Relaxed crystal structures

AlVO4 (P-1), relaxed in r2SCAN+rVV10:
{"group": "P-1", "cell": {"a": 6.504, "b": 7.724, "c": 9.076, "alpha": 96.26, "beta": 107.13, "gamma": 101.3}, "sites": [["Al", "2i", 0.0376, 0.1921, 0.492], ["Al", "2i", 0.2509, 0.7997, 0.0908], ["Al", "2i", 0.4611, 0.3836, 0.7106], ["V", "2i", 0.0025, 0.4965, 0.7552], ["V", "2i", 0.1965, 0.1003, 0.8447], ["V", "2i", 0.4829, 0.1991, 0.3742], ["O", "2i", 0.0436, 0.2003, 0.9287], ["O", "2i", 0.0483, 0.0245, 0.643], ["O", "2i", 0.0503, 0.3467, 0.3505], ["O", "2i", 0.1552, 0.3694, 0.6731], ["O", "2i", 0.1606, 0.5953, 0.9329], ["O", "2i", 0.2486, 0.6363, 0.2371], ["O", "2i", 0.2525, 0.7972, 0.5332], ["O", "2i", 0.2599, 0.9332, 0.9328], ["O", "2i", 0.3553, 0.2256, 0.5243], ["O", "2i", 0.3576, 0.008, 0.2454], ["O", "2i", 0.456, 0.2441, 0.8625], ["O", "2i", 0.4766, 0.3808, 0.2829]]}

AlNOF4 (P4bm), relaxed in r2SCAN+rVV10:
{"group": "P4bm", "cell": {"a": 4.953, "c": 6.214}, "sites": [["Al", "2a", 0, 0, 0], ["F", "2a", 0, 0, 0.2928], ["F", "2a", 0, 0, 0.7174], ["F", "4c", 0.3071, 0.8071, 0.0072], ["N", "2b", 0.5, 0, 0.4032], ["O", "2b", 0.5, 0, 0.576]]}

AlNOF4 (Pc), relaxed in r2SCAN+rVV10:
{"group": "Pc", "cell": {"a": 6.207, "b": 4.949, "c": 5.029, "beta": 94.79}, "sites": [["Al", "2a", 0, 0.251, 0], ["N", "2a", 0.4108, 0.2384, 0.4547], ["O", "2a", 0.5843, 0.227, 0.4617], ["F", "2a", 0.0435, 0.4504, 0.7069], ["F", "2a", 0.292, 0.1974, 0.0401], ["F", "2a", 0.7205, 0.2958, 0.9627], ["F", "2a", 0.9779, 0.0505, 0.2972]]}

K2AlOHF5 (P2), relaxed in r2SCAN+rVV10:
{"group": "P2", "cell": {"a": 6.059, "b": 5.935, "c": 7.456, "beta": 84.98}, "sites": [["Al", "2e", -0.0019, 0, 0.2481], ["F", "1a", 0, 1.025, 0], ["F", "1b", 0, -0.0237, 0.5], ["F", "2e", 0.2215, 0.1945, 0.2428], ["F", "2e", 0.8075, 0.2295, 0.2679], ["F", "2e", 0.1839, 0.771, 0.2136], ["F", "2e", 0.7654, 0.807, 0.2518], ["K", "1c", 0.5, -0.0027, 0], ["K", "1d", 0.5, 0.0898, 0.5], ["K", "1a", 0, 0.4911, 0], ["K", "1b", 0, 0.5035, 0.5], ["O", "2e", 0.4381, 0.5528, 0.4214], ["H", "2e", 0.5403, 0.6363, 0.3371]]}

K2AlOHF5 (P2), relaxed in r2SCAN:
{"group": "P2", "cell": {"a": 6.137, "b": 6.047, "c": 7.479, "beta": 84.37}, "sites": [["Al", "2e", -0.0013, 0, 0.2485], ["F", "1a", 0, 0.0287, 0], ["F", "1b", 0, -0.0276, 0.5], ["F", "2e", 0.2261, 0.1835, 0.2423], ["F", "2e", 0.8181, 0.2316, 0.2727], ["F", "2e", 0.1743, 0.7686, 0.211], ["F", "2e", 0.7621, 0.8181, 0.2535], ["K", "1c", 0.5, -0.0159, 0], ["K", "1d", 0.5, 0.1047, 0.5], ["K", "1a", 0, 0.4872, 0], ["K", "1b", 0, 0.5075, 0.5], ["O", "2e", 0.443, 0.5591, 0.4197], ["H", "2e", 0.5452, 0.6464, 0.3398]]}

LiAl3N2O2F12 (R-3m), relaxed in r2SCAN+rVV10:
{"group": "R-3m", "cell": {"a": 6.891, "c": 16.94}, "sites": [["Li", "3a", 0, 0, 0], ["Al", "9d", 0.5, 0, 0.5], ["F", "18h", 0.8492, 0.1508, 0.0623], ["F", "18h", 0.1254, 0.8746, 0.1755], ["N", "6c", 0, 0, 0.3175], ["O", "6c", 0, 0, 0.3813]]}

Rb2AlOHF5 (P2), relaxed in r2SCAN+rVV10:
{"group": "P2", "cell": {"a": 6.243, "b": 6.196, "c": 7.522, "beta": 86.9}, "sites": [["Al", "2e", -0.0025, 0, 0.2486], ["F", "1a", 0, -0.0038, 0], ["F", "1b", 0, 0.0004, 0.5], ["F", "2e", 0.2014, 0.2011, 0.2394], ["F", "2e", 0.7996, 0.2073, 0.2503], ["F", "2e", 0.1909, 0.7922, 0.2348], ["F", "2e", 0.7822, 0.7998, 0.2604], ["Rb", "1c", 0.5, 0.0083, 0], ["Rb", "1d", 0.5, 0.0688, 0.5], ["Rb", "1a", 0, 0.4983, 0], ["Rb", "1b", 0, 0.5001, 0.5], ["O", "2e", 0.4589, 0.5376, 0.4117], ["H", "2e", 0.565, 0.6282, 0.3466]]}

Cs2AlOHF5 (C2/m), relaxed in r2SCAN+rVV10:
{"group": "C2/m", "cell": {"a": 8.991, "b": 9.735, "c": 7.578, "beta": 89.5}, "sites": [["Al", "2a", 0, 0, 0], ["Al", "2c", 0, 0, 0.5], ["F", "4i", 0.0173, 0, 0.2482], ["F", "4i", 0.2002, 0, 0.979], ["F", "4g", 0, 0.1814, 0], ["F", "4i", 0.1979, 0, 0.5171], ["F", "4h", 0, 0.1837, 0.5], ["Cs", "8j", 0.2693, 0.2284, 0.2521], ["O", "4i", 0.5187, 0, 0.0937], ["H", "4i", 0.6277, 0, 0.0802]]}

Cs2AlOHF5 (P21/c), relaxed in r2SCAN+rVV10:
{"group": "P2_1/c", "cell": {"a": 6.621, "b": 7.581, "c": 13.249, "beta": 94.91}, "sites": [["Al", "4e", 0.5035, 0.0014, 0.2524], ["F", "4e", 0.3007, 0.0205, 0.1517], ["F", "4e", 0.7009, 0.9831, 0.3515], ["F", "4e", 0.3171, 0.0017, 0.3418], ["F", "4e", 0.6811, 0.0017, 0.1597], ["F", "4e", 0.517, 0.2519, 0.2585], ["Cs", "4e", 0.5408, 0.2496, 0.4988], ["Cs", "4e", 0.9979, 0.2534, 0.27], ["O", "4e", 0.0207, 0.0935, 0.0099], ["H", "4e", 0.1295, 0.0789, 0.0649]]}

Cs2AlOHF5 (P2), relaxed in r2SCAN+rVV10:
{"group": "P2", "cell": {"a": 6.659, "b": 6.56, "c": 7.589, "beta": 89.63}, "sites": [["Al", "1a", 0, 0, 0], ["Al", "1b", 0, -0.0039, 0.5], ["F", "2e", 0.0234, -0.0044, 0.2485], ["F", "2e", 0.8108, 0.8038, 0.0169], ["F", "2e", 0.8112, 0.1888, 0.0116], ["F", "2e", 0.8088, 0.8068, 0.4866], ["F", "2e", 0.8123, 0.1915, 0.4883], ["Cs", "2e", 0.4968, 0.0333, 0.2515], ["Cs", "2e", 0.0491, 0.496, 0.2529], ["O", "2e", 0.5309, 0.5362, 0.0917], ["H", "2e", 0.6445, 0.6313, 0.0819]]}

AlNOF4 (P21), relaxed in r2SCAN+rVV10:
{"group": "P2_1", "cell": {"a": 5.014, "b": 4.968, "c": 6.247, "beta": 85.74}, "sites": [["Al", "2a", 0.7491, 0, 0.0016], ["F", "2a", 0.7078, 0.0625, 0.2823], ["F", "2a", 0.7824, 0.939, 0.7188], ["F", "2a", 0.0404, 0.7948, 0.0405], ["F", "2a", 0.458, 0.2027, 0.9593], ["N", "2a", 0.2779, 0.0447, 0.3854], ["O", "2a", 0.2653, 0.0539, 0.5588]]}

AlNOF4 (Cmcm), relaxed in r2SCAN+rVV10:
{"group": "Cmcm", "cell": {"a": 3.608, "b": 17.584, "c": 5.273}, "sites": [["Al", "4c", 0, 0.071, 0.25], ["N", "4c", 0, 0.3441, 0.25], ["O", "4c", 0, 0.2826, 0.25], ["F", "4a", 0, 0, 0], ["F", "4c", 0, 0.569, 0.25], ["F", "8f", 0, 0.1437, 0.013]]}

AlNOF4 (Pmmn), relaxed in r2SCAN+rVV10:
{"group": "Pmmn", "origin": 2, "cell": {"a": 7.011, "b": 7.057, "c": 6.179}, "sites": [["Al", "4c", 0, 0, 0], ["F", "8g", 0.0469, -0.0042, 0.2834], ["F", "4e", 0.25, 0.0472, 0.9431], ["F", "4f", 0.9532, 0.25, 0.0176], ["N", "2a", 0.25, 0.25, 0.3725], ["O", "2a", 0.25, 0.25, 0.5472], ["N", "2b", 0.25, 0.75, 0.3807], ["O", "2b", 0.25, 0.75, 0.5556]]}

AlNOF4 (Pbcm), relaxed in r2SCAN+rVV10:
{"group": "Pbcm", "cell": {"a": 6.12, "b": 7.106, "c": 7.141}, "sites": [["Al", "4a", 0, 0, 0], ["F", "4c", 0.9365, 0.25, 0], ["F", "4d", 0.9599, 0.9949, 0.25], ["F", "8e", 0.283, 0.0483, 0.0301], ["N", "4d", 0.3775, 0.2432, 0.25], ["O", "4d", 0.5543, 0.2434, 0.25]]}
